Relaxed structures from a DFT study of interstitial C near the interface of SiO2 on 4H-SiC(1-100)

They can include metastable forms and reference structures, such as a clean host or a free molecule. Learned potentials proposed many of the starting structures, and made any amorphous part.

A periodic cell (C81H4O69Si112), relaxed in r2SCAN:
266
Lattice="12.3112 0 0 0 10.0772 0 -0.1149 0.7693 25.09" pbc="T T T"
C 4.606 7.227 0.149
Si 7.624 5.198 0.196
Si 4.528 5.313 0.175
C 7.763 7.104 0.201
C 1.488 7.217 0.228
H 3.033 10.071 0.173
Si 1.478 5.327 0.313
Si 10.749 5.177 0.356
C 10.745 7.069 0.374
Si 6.161 7.811 1.049
Si 6.093 2.73 1.14
Si 3.026 2.821 1.133
C 6.072 4.614 1.059
C 9.152 4.578 1.136
Si 3.054 7.802 1.122
Si 9.183 2.734 1.23
Si 12.293 2.687 1.16
C 12.3 4.573 1.178
C 3.033 4.715 1.188
Si 9.213 7.797 1.195
Si 12.281 7.797 1.182
C 3.041 9.67 1.197
C 6.165 9.694 1.16
C 9.19 9.693 1.18
C 12.233 9.676 1.193
Si 1.496 0.234 2.043
Si 4.59 0.244 2.023
C 1.525 2.127 2.037
C 4.55 2.142 2.012
Si 7.661 0.23 2.09
Si 10.721 0.226 2.097
C 7.63 2.126 2.072
C 10.741 2.12 2.077
Si 12.276 5.243 2.947
Si 3.039 5.295 2.949
Si 6.104 5.26 2.878
Si 9.175 5.255 2.919
C 12.28 7.145 2.944
C 3.047 7.183 2.916
C 6.142 7.16 2.853
C 9.201 7.152 2.949
Si 10.735 2.748 3.839
Si 1.505 2.751 3.82
Si 4.565 2.755 3.804
Si 7.644 2.751 3.833
C 1.501 4.641 3.838
C 4.579 4.646 3.809
C 7.637 4.639 3.804
C 10.72 4.635 3.82
Si 1.506 7.793 3.824
Si 4.595 7.798 3.783
Si 7.656 7.781 3.812
Si 10.739 7.777 3.837
C 1.493 9.68 3.825
C 4.589 9.686 3.807
C 7.661 9.669 3.849
C 10.728 9.666 3.857
Si 3.04 0.231 4.702
Si 6.117 0.234 4.712
Si 9.194 0.228 4.738
Si 12.272 0.231 4.726
C 3.037 2.127 4.705
C 6.104 2.128 4.7
C 9.191 2.126 4.724
C 12.274 2.128 4.717
Si 1.486 5.275 5.607
Si 4.574 5.277 5.585
Si 7.647 5.275 5.587
Si 10.723 5.273 5.599
C 1.497 7.17 5.608
C 4.584 7.174 5.575
C 7.652 7.167 5.592
C 10.73 7.164 5.612
Si 3.028 2.756 6.477
Si 6.111 2.756 6.469
Si 9.195 2.755 6.499
Si 12.264 2.757 6.492
C 3.025 4.647 6.477
C 6.11 4.644 6.471
C 9.189 4.644 6.485
C 12.253 4.646 6.502
Si 3.042 7.796 6.484
Si 6.118 7.797 6.478
Si 9.189 7.794 6.495
Si 12.264 7.792 6.504
C 3.035 9.684 6.484
C 6.119 9.684 6.487
C 9.197 9.682 6.511
C 12.267 9.68 6.503
C 4.575 2.133 7.342
Si 1.493 0.237 7.381
Si 4.578 0.239 7.361
Si 7.657 0.237 7.384
Si 10.735 0.238 7.404
C 1.485 2.132 7.37
C 7.648 2.133 7.368
C 10.736 2.138 7.404
Si 3.011 5.281 8.25
Si 6.103 5.284 8.238
Si 9.192 5.282 8.264
Si 12.24 5.278 8.288
C 3.037 7.176 8.272
C 6.121 7.175 8.255
C 9.185 7.174 8.274
C 12.249 7.171 8.289
Si 1.471 2.754 9.143
Si 4.571 2.766 9.097
Si 7.648 2.765 9.137
C 4.55 4.657 9.105
C 7.65 4.656 9.117
C 4.585 9.684 9.131
Si 10.736 2.763 9.194
C 1.466 4.644 9.159
C 10.703 4.656 9.215
Si 1.487 7.797 9.158
Si 4.597 7.805 9.151
Si 7.649 7.802 9.167
Si 10.706 7.799 9.187
C 1.486 9.685 9.161
C 7.663 9.686 9.163
C 10.736 9.688 9.186
C 3.035 2.112 9.945
C 6.097 2.132 9.99
C 9.178 2.126 10.026
Si 3.045 10.291 10.015
Si 6.118 10.335 10.014
C -0.031 2.146 10.12
Si -0.04 10.318 10.091
Si 9.2 10.324 10.066
Si 1.449 5.289 10.939
Si 4.529 5.314 10.865
Si 7.64 5.299 10.87
C 1.48 7.18 10.935
C 4.632 7.204 10.942
Si 10.693 5.298 11.027
C 7.645 7.199 10.967
C 10.672 7.198 10.992
C 6.061 4.599 11.612
Si 3.011 2.762 11.654
Si 6.053 2.724 11.757
Si 9.189 2.717 11.792
C 9.114 4.586 11.831
C 3.005 4.653 11.768
Si 3.068 7.764 11.784
Si 12.24 7.801 11.816
C 3.065 9.633 11.786
C 6.141 9.808 11.802
Si -0.036 2.79 11.943
C 12.228 4.688 11.934
Si 6.155 7.92 11.869
Si 9.149 7.884 11.89
C -0.04 9.66 11.881
C 9.197 9.772 11.874
C 1.579 2.057 12.682
C 10.711 2.124 12.724
C 4.482 2.174 12.653
Si 1.553 10.226 12.691
Si 4.564 10.353 12.674
Si 7.656 0.409 12.76
C 7.61 2.295 12.769
Si 10.764 10.33 12.811
C 6.187 4.862 13.032
O 3.163 7.013 13.241
O 8.926 4.74 13.309
O 12.146 7.138 13.315
Si 2.975 5.399 13.497
O 8.965 7.577 13.515
O 6.397 7.75 13.504
Si 0.022 5.544 13.624
H 10.651 2.523 13.745
O 5.453 5.608 13.658
Si 7.572 3.908 13.837
O 2.045 2.427 14.031
H 4.592 9.873 14.071
Si 3.664 2.764 14.225
O 1.504 5.308 14.167
O 1.749 9.588 14.174
O 7.718 9.835 14.264
Si 7.703 8.198 14.375
O 10.884 9.853 14.379
O 3.728 4.359 14.516
O 11.368 5.084 14.836
O 7.166 4.179 15.373
O 4.261 2.063 15.532
Si 1.832 8.851 15.615
O 2.84 7.562 15.763
O 7.697 7.819 15.948
O 0.288 8.447 15.945
Si 11.259 9.374 15.892
Si 11.345 4.628 16.386
O 5.183 6.137 16.357
O 11.049 3.031 16.454
Si 6.234 4.875 16.557
O 10.008 8.647 16.578
O 2.401 9.975 16.645
O 11.585 0.55 16.843
Si 4.099 7.277 16.787
Si 4.23 2.691 17.03
O 0.472 4.858 17.143
O 10.106 5.367 17.106
O 4.712 8.796 17.056
O 2.989 3.712 17.201
O 5.518 3.611 17.265
Si 8.573 8.339 17.256
Si 11.71 1.981 17.501
O 7.359 5.349 17.569
Si 3.67 9.935 17.658
O 0.941 2.361 17.785
O 4.242 1.349 17.94
Si 1.545 3.863 17.881
O 7.822 9.628 17.958
Si 8.848 5.531 18.115
O 3.409 6.843 18.202
O 8.808 7.159 18.379
O 11.015 2.118 18.95
O 3.178 9.366 19.091
O 8.994 4.357 19.246
O 1.786 4.331 19.405
Si 3.379 7.81 19.511
Si 8.046 10.186 19.501
O 9.621 9.774 19.614
O 7.919 1.77 19.8
O 4.846 7.679 20.165
O 11.72 8.111 20.317
Si 8.6 3.217 20.37
O 2.106 7.425 20.413
O 7.026 9.288 20.454
Si 11.296 2.112 20.551
Si 10.707 9.332 20.724
Si 1.189 4.314 20.903
O 0.213 3.033 21.038
O 11.584 10.666 21.033
O 0.344 5.692 21.117
Si 0.627 7.29 21.055
Si 6.13 8.04 21.069
O 9.926 2.717 21.162
O 6.973 6.663 21.26
O 7.812 4.151 21.483
O 9.7 8.948 21.922
O 2.434 4.14 21.961
Si 7.826 5.63 22.187
O 9.265 6.409 22.382
O 0.657 7.923 22.532
O 5.502 8.356 22.522
Si 9.393 7.891 23.069
O 2.942 8.998 23.104
Si 2.742 4.529 23.5
Si 1.409 8.819 23.627
Si 4.481 8.954 23.601
O 7.312 5.477 23.73
O 0.762 10.329 23.679
O 4.973 10.52 23.728
O 4.092 5.444 23.757
O 7.644 0.935 23.859
O 10.491 0.901 23.887
O 1.457 5.448 23.908
O 8.016 8.262 23.897
H 10.697 5.518 24.041
O 10.671 8.149 24.043
Si 11.981 1.068 24.562
Si 6.168 1.152 24.553
Si 9.068 1.243 24.6
O 2.858 3.287 24.58
O -0.095 2.688 24.769
O 5.952 2.762 24.75
O 9.079 2.865 24.818

A periodic cell (C81H4O69Si112, charge -1, net moment 1 μB), relaxed in r2SCAN:
266
Lattice="12.3112 0 0 0 10.0772 0 -0.1149 0.7693 25.09" pbc="T T T"
Si 7.615 5.156 0.181
Si 4.519 5.264 0.172
C 7.752 7.059 0.205
C 1.475 7.163 0.238
C 4.59 7.176 0.16
H 3.016 10.009 0.169
Si 10.736 5.125 0.349
Si 1.467 5.272 0.303
C 10.734 7.015 0.391
C 6.065 4.559 1.041
Si 6.083 2.675 1.13
Si 3.014 2.764 1.111
C 9.139 4.522 1.12
Si 3.039 7.743 1.131
Si 6.15 7.757 1.052
Si 12.281 2.631 1.152
Si 9.17 2.678 1.22
C 12.288 4.515 1.162
C 3.021 4.657 1.172
Si 9.201 7.742 1.203
Si 12.27 7.741 1.192
C 3.026 9.611 1.193
C 6.153 9.639 1.153
C 9.177 9.636 1.176
C 12.218 9.619 1.191
Si 1.482 0.175 2.039
Si 4.576 0.185 2.017
C 1.514 2.067 2.019
C 4.536 2.083 1.991
Si 7.649 0.171 2.087
Si 10.707 0.167 2.095
C 7.618 2.067 2.059
C 10.728 2.062 2.063
C 6.132 7.097 2.844
Si 3.025 5.229 2.938
Si 6.094 5.197 2.866
Si 9.163 5.191 2.909
Si 12.265 5.179 2.938
C 3.033 7.117 2.912
C 9.19 7.087 2.944
C 12.268 7.08 2.939
Si 1.493 2.684 3.808
Si 4.552 2.687 3.789
Si 7.633 2.683 3.823
Si 10.722 2.682 3.829
C 1.489 4.573 3.824
C 4.566 4.577 3.787
C 7.627 4.571 3.786
C 10.71 4.569 3.801
Si 1.49 7.726 3.819
Si 4.583 7.731 3.775
Si 7.646 7.714 3.807
Si 10.729 7.711 3.832
C 1.479 9.614 3.815
C 4.575 9.619 3.794
C 7.649 9.602 3.839
C 10.715 9.6 3.848
Si 3.027 0.162 4.694
Si 6.104 0.163 4.704
Si 9.182 0.159 4.734
Si 12.258 0.163 4.722
C 3.023 2.057 4.685
C 6.092 2.056 4.677
C 9.181 2.056 4.708
C 12.261 2.06 4.702
Si 1.475 5.202 5.6
Si 4.561 5.201 5.566
Si 7.636 5.2 5.573
Si 10.712 5.201 5.585
C 1.477 7.097 5.589
C 4.57 7.099 5.553
C 7.645 7.093 5.574
C 10.722 7.092 5.594
C 6.093 4.563 6.435
Si 3.016 2.679 6.462
Si 6.099 2.676 6.452
Si 9.183 2.68 6.49
Si 12.248 2.684 6.484
C 3.018 4.568 6.462
C 9.182 4.568 6.46
C 12.241 4.573 6.483
Si 3.022 7.717 6.459
Si 6.108 7.717 6.458
Si 9.185 7.718 6.481
Si 12.248 7.719 6.498
C 3.02 9.607 6.469
C 6.107 9.604 6.47
C 9.186 9.607 6.5
C 12.251 9.607 6.493
C 4.56 2.046 7.309
C 7.638 2.049 7.344
C 1.469 2.055 7.352
C 10.723 2.065 7.397
Si 1.478 10.238 7.373
Si 4.567 10.233 7.352
Si 7.642 10.236 7.378
Si 10.721 10.243 7.405
Si 3.013 5.192 8.248
Si 6.089 5.191 8.207
Si 9.179 5.198 8.246
C 3.01 7.088 8.222
C 6.112 7.086 8.213
C 9.187 7.093 8.242
Si 12.226 5.202 8.274
C 12.232 7.096 8.278
C 7.626 4.554 9.049
Si 1.457 2.673 9.131
Si 4.569 2.662 9.072
Si 7.628 2.668 9.125
C 1.453 4.563 9.131
C 4.56 4.551 9.1
Si 1.474 7.717 9.135
Si 4.568 7.702 9.085
Si 7.652 7.717 9.127
C 1.468 9.606 9.149
C 4.569 9.584 9.113
C 7.653 9.602 9.149
Si 10.717 2.693 9.201
C 10.698 4.584 9.2
Si 10.688 7.725 9.192
C 10.721 9.616 9.185
C 3.021 2.02 9.909
C 6.075 2.01 9.955
C 9.165 2.064 10.036
Si 3.034 10.202 10.001
Si 6.103 10.204 10.035
C -0.043 2.077 10.121
Si 12.256 10.25 10.095
Si 9.18 10.258 10.072
Si 7.611 5.185 10.799
C 4.569 7.071 10.812
Si 1.445 5.209 10.905
Si 4.601 5.183 10.897
C 1.468 7.102 10.908
C 7.665 7.09 10.872
Si 10.668 5.238 11.017
C 10.659 7.138 11.009
Si 3.02 2.672 11.616
Si 6.048 2.683 11.709
C 6.136 4.518 11.712
C 3.001 4.561 11.71
Si 3.072 7.674 11.725
Si 9.157 2.683 11.831
C 9.076 4.553 11.766
Si 6.095 7.631 11.754
Si 12.243 7.745 11.806
C 3.046 9.544 11.775
C 6.118 9.571 11.838
C 12.23 4.63 11.927
Si 9.092 7.805 11.897
C -0.048 9.609 11.896
C 9.173 9.69 11.867
Si -0.041 2.732 11.956
C 4.501 2.056 12.579
C 1.606 2.032 12.675
C 10.705 2.061 12.748
C 7.548 2.163 12.655
Si 1.555 10.203 12.684
Si 4.562 10.236 12.663
Si 7.606 10.35 12.747
Si 10.726 10.26 12.825
O 8.642 5.052 13.071
O 3.237 6.923 13.187
C 6.278 6.664 13.34
O 12.236 7.091 13.31
Si 2.993 5.323 13.409
Si 6.979 4.825 13.506
O 8.884 7.615 13.54
Si 0.079 5.493 13.608
H 10.636 2.468 13.768
O 7.176 3.026 13.774
O 2.159 2.493 13.974
Si 3.813 2.777 14.121
H 4.542 9.806 14.078
O 1.568 5.218 14.168
O 1.742 9.69 14.209
O 4.038 4.417 14.272
O 7.674 9.819 14.3
O 6.362 7.526 14.431
O 10.794 9.723 14.398
Si 7.816 8.226 14.62
O 11.396 5.106 14.822
O 6.875 4.914 15.156
O 4.311 2.169 15.513
O 2.896 7.753 15.738
Si 1.847 8.996 15.656
Si 11.34 9.495 15.92
O 0.328 8.517 15.991
O 8.126 7.955 16.162
Si 11.358 4.784 16.404
O 11.847 0.824 16.504
O 11.027 3.216 16.59
Si 6.216 5.17 16.569
O 5.108 6.367 16.566
O 2.368 10.121 16.717
Si 4.063 7.535 16.859
Si 4.279 2.901 16.958
O 10.258 8.983 16.99
O 3.035 3.947 17.054
O 0.502 5.049 17.131
O 10.14 5.584 17.09
O 4.693 9.04 17.144
O 5.578 3.803 17.194
Si 11.826 2.101 17.438
Si 8.806 8.505 17.513
O 7.406 5.519 17.585
Si 3.643 10.179 17.723
O 1.024 2.566 17.753
Si 1.623 4.066 17.808
O 4.193 1.61 17.949
Si 8.895 5.664 18.131
O 7.856 9.713 18.105
O 3.265 7.151 18.234
O 8.948 7.255 18.579
O 11.149 1.948 18.893
O 9.055 4.416 19.191
O 3.196 9.64 19.194
O 1.925 4.479 19.345
Si 3.358 8.064 19.565
Si 8.053 10.289 19.627
O 9.63 9.886 19.739
O 7.927 1.865 19.864
O 4.848 7.846 20.157
Si 8.666 3.304 20.336
O 11.727 8.184 20.349
Si 11.385 2.13 20.486
O 2.121 7.645 20.5
O 7.042 9.386 20.586
Si 1.275 4.38 20.817
Si 10.738 9.406 20.803
O 0.307 3.088 20.882
O 0.418 5.75 21.042
O 11.634 0.651 21.116
O 10.03 2.804 21.059
Si 0.639 7.358 21.066
Si 6.133 8.102 21.099
O 6.966 6.708 21.236
O 7.872 4.213 21.45
O 2.471 4.16 21.922
O 9.734 8.995 21.99
Si 7.831 5.68 22.162
O 9.272 6.447 22.359
O 0.609 7.886 22.581
O 5.493 8.305 22.567
Si 9.402 7.902 23.09
O 2.924 8.948 23.12
Si 2.744 4.502 23.478
Si 4.46 8.909 23.625
O 4.092 5.412 23.748
O 7.315 5.482 23.699
Si 1.394 8.777 23.654
O 0.762 10.292 23.693
O 4.947 10.479 23.734
O 7.63 0.882 23.853
O 10.478 0.855 23.891
O 1.451 5.408 23.889
O 8.015 8.242 23.911
H 10.678 5.488 24.026
O 10.675 8.122 24.072
O 2.849 3.249 24.549
Si 11.967 1.019 24.565
Si 6.155 1.101 24.551
Si 9.053 1.187 24.6
O 5.945 2.711 24.737
O -0.109 2.639 24.758
O 9.061 2.81 24.806

A periodic cell (C81H4O69Si112, charge -2), relaxed in r2SCAN:
266
Lattice="12.3112 0 0 0 10.0772 0 -0.1149 0.7693 25.09" pbc="T T T"
C 4.614 7.201 0.148
Si 7.63 5.173 0.193
Si 4.536 5.286 0.175
C 7.77 7.077 0.2
C 1.495 7.192 0.225
H 3.04 10.043 0.171
Si 1.484 5.3 0.31
Si 10.753 5.149 0.352
C 10.751 7.042 0.37
C 6.079 4.586 1.05
Si 6.1 2.701 1.141
Si 3.032 2.791 1.128
C 9.157 4.548 1.126
Si 3.061 7.773 1.128
Si 6.169 7.782 1.055
Si 9.188 2.704 1.228
Si 12.299 2.659 1.159
C -0.006 4.544 1.165
C 3.039 4.687 1.178
Si 9.22 7.767 1.198
Si 12.287 7.769 1.184
C 3.047 9.641 1.194
C 12.238 9.647 1.19
C 6.171 9.665 1.158
C 9.196 9.662 1.178
Si 1.503 0.204 2.045
Si 4.595 0.214 2.028
C 1.531 2.097 2.027
C 4.555 2.112 2.003
Si 7.667 0.2 2.095
Si 10.726 0.196 2.1
C 7.636 2.096 2.065
C 10.746 2.09 2.069
C 6.15 7.128 2.847
Si 6.11 5.228 2.879
Si 9.18 5.223 2.919
Si 12.282 5.211 2.943
Si 3.046 5.262 2.947
C 9.208 7.12 2.943
C 12.287 7.113 2.936
C 3.054 7.151 2.91
Si 1.513 2.718 3.82
Si 4.572 2.722 3.807
Si 7.649 2.717 3.836
Si 10.74 2.715 3.839
C 1.507 4.608 3.825
C 4.584 4.613 3.799
C 7.643 4.606 3.795
C 10.728 4.602 3.806
Si 7.662 7.747 3.817
Si 10.746 7.744 3.839
Si 1.512 7.76 3.825
Si 4.602 7.765 3.788
C 1.499 9.648 3.818
C 7.666 9.636 3.845
C 4.595 9.653 3.802
C 10.734 9.633 3.851
Si 3.047 0.199 4.706
Si 6.122 0.2 4.721
Si 9.199 0.195 4.743
Si 12.278 0.196 4.728
C 3.043 2.093 4.697
C 6.11 2.093 4.693
C 9.197 2.091 4.714
C 12.281 2.093 4.705
Si 1.494 5.238 5.604
Si 4.582 5.238 5.588
Si 7.651 5.237 5.59
Si 10.729 5.235 5.595
C 1.503 7.135 5.597
C 4.591 7.137 5.567
C 7.658 7.13 5.584
C 10.737 7.128 5.603
Si 3.043 2.72 6.484
Si 6.117 2.719 6.479
Si 9.193 2.719 6.504
Si 12.27 2.72 6.489
C 3.028 4.609 6.463
C 6.115 4.607 6.46
C 9.2 4.607 6.465
C 12.26 4.609 6.485
Si 3.048 7.759 6.485
Si 6.125 7.76 6.486
Si 9.195 7.757 6.497
Si 12.271 7.755 6.504
C 3.042 9.648 6.476
C 6.124 9.646 6.483
C 9.201 9.646 6.504
C 12.273 9.643 6.494
C 4.583 2.097 7.343
C 1.49 2.094 7.357
C 7.653 2.098 7.366
C 10.742 2.099 7.388
Si 1.5 10.277 7.382
Si 4.586 10.284 7.373
Si 7.658 10.284 7.396
Si 10.739 10.278 7.402
Si 3.024 5.234 8.248
Si 6.114 5.24 8.248
C 6.127 7.135 8.246
Si 9.189 5.236 8.257
Si 12.246 5.237 8.28
C 3.04 7.132 8.256
C 9.192 7.132 8.26
C 12.258 7.131 8.278
Si 1.483 2.714 9.139
Si 4.618 2.714 9.139
C 1.469 4.604 9.144
C 4.555 4.609 9.082
C 7.662 4.613 9.091
Si 4.597 7.763 9.148
C 4.584 9.639 9.125
Si 7.619 2.721 9.177
Si 10.733 2.722 9.188
C 10.714 4.612 9.187
Si 1.497 7.756 9.156
Si 7.657 7.764 9.171
Si 10.709 7.757 9.18
C 1.49 9.644 9.153
C 7.667 9.643 9.156
C 10.743 9.647 9.173
C 3.04 2.066 9.927
C 6.109 2.084 10.045
C 9.187 2.086 10.015
Si 3.053 10.247 10.018
Si 6.117 10.313 10.028
C -0.029 2.11 10.101
Si -0.036 10.284 10.083
Si 9.2 10.283 10.06
Si 1.451 5.244 10.932
Si 4.552 5.256 10.854
Si 7.612 5.256 10.866
C 1.483 7.136 10.931
C 4.608 7.153 10.91
C 7.667 7.163 10.947
Si 10.68 5.248 10.999
C 10.685 7.148 10.971
Si 3.022 2.712 11.636
C 6.075 4.656 11.569
C 2.999 4.607 11.75
Si 9.18 2.686 11.789
C 9.112 4.564 11.815
Si 3.079 7.721 11.769
Si 12.241 7.77 11.797
C 3.051 9.584 11.791
C 6.12 9.68 11.787
C 9.218 9.687 11.849
Si -0.043 2.76 11.93
C 12.22 4.656 11.924
Si 6.143 7.793 11.855
Si 9.158 7.82 11.871
C -0.037 9.631 11.873
Si 6.052 2.885 12.074
C 4.432 2.089 12.649
C 1.569 2.053 12.658
C 10.716 2.091 12.703
Si 1.553 10.229 12.678
Si 4.567 10.3 12.662
Si 7.643 10.333 12.694
C 7.674 2.108 12.754
Si 10.751 10.304 12.785
C 6.119 4.464 13.076
O 3.255 6.955 13.226
O 9.007 4.879 13.253
O 12.137 7.123 13.304
Si 2.97 5.358 13.466
O 6.362 7.504 13.496
O 8.964 7.544 13.505
Si 0.011 5.526 13.608
H 10.618 2.488 13.722
O 2.03 2.51 13.981
Si 7.584 4.277 13.964
O 7.901 2.626 14.125
H 4.589 9.799 14.056
Si 3.679 2.796 14.172
O 1.5 5.327 14.153
O 1.73 9.673 14.2
O 7.625 9.699 14.21
Si 7.653 8.072 14.342
O 10.874 9.84 14.366
O 3.767 4.4 14.508
O 11.372 5.107 14.853
O 4.151 2.067 15.522
O 7.43 4.887 15.477
Si 1.819 8.948 15.632
O 2.856 7.688 15.739
Si 11.248 9.399 15.875
O 7.697 7.79 15.954
O 0.29 8.492 15.965
Si 11.286 4.66 16.393
O 5.196 6.331 16.363
O 11.021 3.062 16.479
Si 6.28 5.109 16.587
O 10.012 8.67 16.587
O 2.354 10.052 16.71
O 11.573 0.581 16.829
Si 4.099 7.444 16.772
Si 4.226 2.819 16.944
O 5.542 3.725 17.005
O 10.009 5.371 17.088
O 4.705 8.96 17.062
O 2.997 3.85 17.197
O 0.405 4.907 17.188
Si 8.572 8.345 17.232
Si 11.726 2.01 17.48
O 0.964 2.407 17.716
Si 3.662 10.092 17.672
O 4.228 1.516 17.937
Si 1.534 3.92 17.85
O 7.205 5.399 17.879
O 7.827 9.634 17.958
Si 8.788 5.554 18.147
O 3.388 7.004 18.181
O 8.822 7.19 18.383
O 11.08 2.125 18.959
O 3.232 9.513 19.135
O 9.045 4.364 19.259
O 1.781 4.328 19.397
Si 3.388 7.94 19.504
Si 8.053 10.198 19.489
O 9.631 9.809 19.626
O 7.921 1.782 19.79
O 4.846 7.736 20.164
O 11.723 8.134 20.316
Si 8.612 3.225 20.359
O 2.112 7.533 20.399
O 7.045 9.302 20.464
Si 11.314 2.124 20.559
Si 10.711 9.352 20.731
Si 1.203 4.327 20.895
Si 0.645 7.327 21.042
O 0.211 3.062 21.07
O 0.387 5.725 21.097
Si 6.141 8.056 21.066
O 11.596 10.679 21.055
O 9.929 2.709 21.159
O 6.97 6.667 21.25
O 7.812 4.151 21.472
O 2.451 4.142 21.949
O 9.708 8.946 21.925
Si 7.825 5.631 22.174
O 9.267 6.406 22.361
O 0.66 7.924 22.532
O 5.518 8.348 22.528
Si 9.4 7.88 23.066
O 2.953 8.977 23.105
Si 2.751 4.514 23.494
Si 1.42 8.803 23.635
Si 4.491 8.933 23.609
O 7.318 5.469 23.717
O 0.776 10.314 23.682
O 4.976 10.502 23.73
O 4.102 5.427 23.75
O 7.65 0.906 23.857
O 10.497 0.872 23.887
O 1.464 5.431 23.897
O 8.023 8.241 23.894
H 10.695 5.502 24.032
O 10.679 8.125 24.039
Si 11.987 1.043 24.566
Si 6.176 1.126 24.559
Si 9.074 1.212 24.604
O 2.864 3.267 24.566
O 5.962 2.736 24.744
O -0.092 2.663 24.762
O 9.084 2.835 24.811
